Relaxed structures from a DFT study of interstitial O at the asymmetric 35.4° grain boundary (1 -4 1)/(-11 -4 5) (Σ27) in fcc Rh

They can include metastable forms and reference structures, such as a clean host or a free molecule. Learned potentials proposed many of the starting structures, and made any amorphous part.

The boundary with its guest (O2Rh222), relaxed in r2SCAN:
224
Lattice="8.0623 0 -0.003 2.6874 11.4019 -0.0063 0.5376 0.9065 33.9775" pbc="T T T"
Rh 1.344 5.701 0
Rh 6.722 5.709 0.017
Rh 2.684 1.284 0.489
Rh 5.371 1.266 0.452
Rh 8.065 1.27 0.453
Rh 4.025 8.223 0.871
Rh 6.713 8.229 0.855
Rh 9.403 8.228 0.881
Rh 2.685 3.814 1.37
Rh 5.377 3.808 1.374
Rh 8.081 3.798 1.355
Rh 4.027 10.771 1.781
Rh 6.719 10.766 1.766
Rh 9.395 10.771 1.776
Rh 2.678 6.329 2.242
Rh 5.372 6.332 2.242
Rh 8.064 6.329 2.249
Rh 1.341 1.914 2.725
Rh 4.029 1.9 2.718
Rh 6.716 1.902 2.683
Rh 5.379 8.849 3.091
Rh 2.679 8.852 3.109
Rh 8.043 8.858 3.078
Rh 1.364 4.447 3.636
Rh 4.003 4.42 3.613
Rh 6.762 4.407 3.58
Rh 5.38 11.404 4.008
Rh 8.038 11.416 4.024
Rh 10.719 11.383 4.003
Rh 3.987 6.961 4.474
Rh 6.763 6.985 4.464
Rh 9.425 6.969 4.544
Rh 5.412 2.531 4.931
Rh 8.031 2.528 4.983
Rh 2.675 2.563 5.013
Rh 4.053 9.496 5.285
Rh 9.322 9.488 5.263
Rh 6.704 9.501 5.354
Rh 5.42 5.083 5.668
Rh 8.123 5.104 5.863
Rh 2.687 5.168 5.994
Rh 1.33 0.633 6.136
Rh 4.006 0.608 6.327
Rh 6.714 0.588 6.277
Rh 5.328 7.628 6.583
Rh 8.043 7.616 6.75
Rh 4.164 3.286 7.156
Rh 1.108 2.989 7.304
Rh 2.57 9.754 7.303
Rh 5.497 9.987 7.643
Rh 8.059 10.095 7.619
Rh 6.697 4.07 7.701
Rh 2.471 7.242 7.797
Rh 4.643 5.651 7.971
O 3.841 1.623 8.149
Rh 1.079 0.227 8.55
Rh 7.013 1.699 8.498
Rh 2.459 4.673 8.763
Rh 8.283 6.107 8.816
Rh 6.119 7.651 9.041
Rh 3.824 9.039 9.361
Rh 4.833 0.604 9.516
Rh 9.669 10.585 9.534
Rh 2.479 2.138 9.612
Rh 8.319 3.618 9.785
Rh 6.092 5.091 10.002
Rh 3.82 6.585 10.172
Rh 9.63 7.994 10.219
Rh 7.438 9.522 10.357
Rh 5.213 10.979 10.562
Rh 8.302 1.112 10.779
Rh 6.056 2.567 10.852
Rh 3.85 4.029 10.99
Rh 1.589 5.503 11.137
Rh 7.433 7 11.281
Rh 5.222 8.461 11.496
Rh 2.956 9.938 11.671
Rh 8.763 11.452 11.815
Rh 3.851 1.503 11.914
Rh 1.614 2.975 12.033
Rh 7.432 4.453 12.205
Rh 5.192 5.931 12.361
Rh 2.935 7.407 12.523
Rh 8.762 8.883 12.633
Rh 6.541 10.369 12.799
Rh 1.613 0.447 12.959
Rh 7.426 1.938 13.133
Rh 5.181 3.409 13.245
Rh 2.943 4.878 13.391
Rh 8.769 6.353 13.547
Rh 6.545 7.828 13.708
Rh 4.301 9.308 13.864
Rh 10.123 10.785 14.02
Rh 5.187 0.875 14.164
Rh 2.948 2.348 14.291
Rh 8.772 3.827 14.457
Rh 6.531 5.3 14.594
Rh 4.284 6.786 14.749
Rh 10.103 8.259 14.895
Rh 7.885 9.734 15.056
Rh 5.645 11.206 15.189
Rh 0.709 1.292 15.334
Rh 6.529 2.775 15.51
Rh 4.29 4.25 15.642
Rh 2.055 5.722 15.782
Rh 7.881 7.2 15.949
Rh 5.645 8.673 16.093
Rh 3.398 10.155 16.244
Rh 9.219 11.641 16.402
Rh 4.29 1.715 16.542
Rh 2.051 3.187 16.684
Rh 7.878 4.671 16.842
Rh 5.637 6.146 16.989
Rh 3.397 7.621 17.136
Rh 9.223 9.105 17.294
Rh 6.985 10.578 17.436
Rh 2.056 0.652 17.576
Rh 7.876 2.138 17.734
Rh 5.63 3.619 17.885
Rh 3.393 5.092 18.029
Rh 9.22 6.57 18.196
Rh 6.985 8.042 18.336
Rh 4.745 9.517 18.468
Rh 10.566 11 18.644
Rh 5.63 1.087 18.789
Rh 3.389 2.559 18.922
Rh 1.171 4.033 19.083
Rh 6.99 5.507 19.23
Rh 4.743 6.993 19.384
Rh 2.502 8.466 19.521
Rh 8.327 9.944 19.687
Rh 6.088 11.417 19.814
Rh 1.152 1.508 19.958
Rh 6.973 2.985 20.114
Rh 4.73 4.464 20.27
Rh 2.506 5.94 20.431
Rh 8.332 7.414 20.587
Rh 6.094 8.883 20.733
Rh 3.849 10.355 20.845
Rh 9.662 11.846 21.019
Rh 4.734 1.924 21.179
Rh 2.512 3.41 21.345
Rh 8.34 4.885 21.455
Rh 6.082 6.361 21.618
Rh 3.843 7.84 21.773
Rh 9.66 9.318 21.945
Rh 7.423 10.789 22.065
Rh 2.512 0.841 22.163
Rh 8.319 2.354 22.307
Rh 6.053 3.831 22.482
Rh 3.842 5.293 22.698
Rh 9.686 6.789 22.841
Rh 7.425 8.264 22.988
Rh 5.219 9.726 23.126
Rh 2.972 11.18 23.199
Rh 6.062 1.313 23.416
Rh 3.837 2.771 23.621
Rh 1.645 4.298 23.759
Rh 7.454 5.707 23.806
Rh 5.183 7.202 23.976
Rh 2.956 8.674 24.193
Rh 1.606 1.708 24.444
Rh 8.795 10.154 24.366
Rh 6.441 11.689 24.462
Rh 7.451 3.253 24.617
Rh 5.156 4.641 24.937
Rh 2.992 6.186 25.162
Rh 8.815 7.619 25.215
Rh 10.196 12.065 25.428
Rh 4.262 10.593 25.48
O 7.446 10.686 25.819
Rh 6.631 6.641 26.007
Rh 8.804 5.05 26.181
Rh 5.778 2.306 26.335
Rh 4.578 8.222 26.277
Rh 3.216 2.197 26.359
Rh 8.704 2.539 26.676
Rh 10.166 9.303 26.674
Rh 7.111 9.007 26.822
Rh 3.232 4.677 27.228
Rh 5.947 4.665 27.395
Rh 4.561 11.705 27.702
Rh 7.269 11.685 27.652
Rh 9.945 11.66 27.842
Rh 8.588 7.125 27.984
Rh 3.152 7.189 28.115
Rh 5.855 7.21 28.31
Rh 4.57 2.792 28.624
Rh 1.953 2.805 28.715
Rh 7.222 2.797 28.693
Rh 8.6 9.73 28.966
Rh 3.243 9.765 28.995
Rh 5.863 9.761 29.047
Rh 1.85 5.323 29.434
Rh 4.512 5.307 29.515
Rh 7.287 5.332 29.504
Rh 0.556 0.91 29.975
Rh 3.236 0.877 29.954
Rh 5.895 0.888 29.97
Rh 9.911 7.845 30.342
Rh 4.512 7.886 30.398
Rh 7.272 7.872 30.365
Rh 3.232 3.435 30.9
Rh 5.896 3.444 30.888
Rh 8.595 3.441 30.869
Rh 4.559 10.391 31.295
Rh 7.246 10.393 31.26
Rh 9.934 10.379 31.253
Rh 3.211 5.964 31.729
Rh 5.903 5.961 31.736
Rh 8.596 5.964 31.737
Rh 1.879 1.521 32.202
Rh 4.556 1.527 32.212
Rh 7.248 1.522 32.197
Rh 3.193 8.495 32.623
Rh 5.897 8.485 32.604
Rh 8.589 8.478 32.608
Rh 1.872 4.064 33.097
Rh 4.562 4.064 33.123
Rh 7.249 4.07 33.107
Rh 3.209 11.023 33.525
Rh 5.904 11.027 33.526
Rh 8.59 11.008 33.489
Rh 4.553 6.584 33.961
